Relaxed crystal structures

Ca (Im-3m), relaxed in r2SCAN+rVV10:
{"group": "Im-3m", "cell": {"a": 4.409}, "sites": [["Ca", "2a", 0, 0, 0]]}

Ca4LaTe5 (R-3m), relaxed in r2SCAN+rVV10:
{"group": "R-3m", "cell": {"a": 4.485, "c": 55.492}, "sites": [["La", "3a", 0, 0, 0], ["Ca", "6c", 0, 0, 0.1997], ["Ca", "6c", 0, 0, 0.4013], ["Te", "6c", 0, 0, 0.1007], ["Te", "6c", 0, 0, 0.298], ["Te", "3b", 0, 0, 0.5]]}

Ca5Ge3 (I4/mcm), relaxed in r2SCAN+rVV10:
{"group": "I4/mcm", "cell": {"a": 7.668, "c": 14.715}, "sites": [["Ca", "4c", 0, 0, 0], ["Ca", "16l", 0.1791, 0.6791, 0.1395], ["Ge", "4a", 0, 0, 0.25], ["Ge", "8h", 0.3824, 0.8824, 0]]}

CaNi2Si (P63/mmc), relaxed in r2SCAN+rVV10:
{"group": "P6_3/mmc", "cell": {"a": 3.954, "c": 9.765}, "sites": [["Ca", "2c", "1/3", "2/3", 0.25], ["Ni", "4f", "1/3", "2/3", 0.539], ["Si", "2a", 0, 0, 0]]}

Ca2Zn3Ge (Pmc21), relaxed in r2SCAN+rVV10:
{"group": "Pmc2_1", "cell": {"a": 4.367, "b": 7.715, "c": 7.18}, "sites": [["Ca", "2a", 0, 0.0458, 0], ["Ca", "2b", 0.5, 0.456, 0.0031], ["Zn", "2a", 0, 0.3359, 0.3078], ["Zn", "2a", 0, 0.343, 0.7061], ["Zn", "2b", 0.5, 0.1725, 0.6832], ["Ge", "2b", 0.5, 0.1572, 0.302]]}

Ca2Zn3Ge (P-6m2), relaxed in r2SCAN+rVV10:
{"group": "P-6m2", "cell": {"a": 4.349, "c": 7.664}, "sites": [["Ca", "2g", 0, 0, 0.2556], ["Ge", "1c", "1/3", "2/3", 0], ["Zn", "1e", "2/3", "1/3", 0], ["Zn", "1d", "1/3", "2/3", 0.5], ["Zn", "1f", "2/3", "1/3", 0.5]]}

Ca4Cd3Pb (I4/mmm), relaxed in r2SCAN+rVV10:
{"group": "I4/mmm", "cell": {"a": 5.351, "c": 15.442}, "sites": [["Ca", "8g", 0, 0.5, 0.1262], ["Cd", "2a", 0, 0, 0], ["Cd", "4e", 0, 0, 0.2457], ["Pb", "2b", 0, 0, 0.5]]}

Ca4Cd3Pb (Im-3m), relaxed in r2SCAN+rVV10:
{"group": "Im-3m", "cell": {"a": 7.613}, "sites": [["Ca", "8c", 0.25, 0.25, 0.25], ["Cd", "6b", 0, 0.5, 0.5], ["Pb", "2a", 0, 0, 0]]}
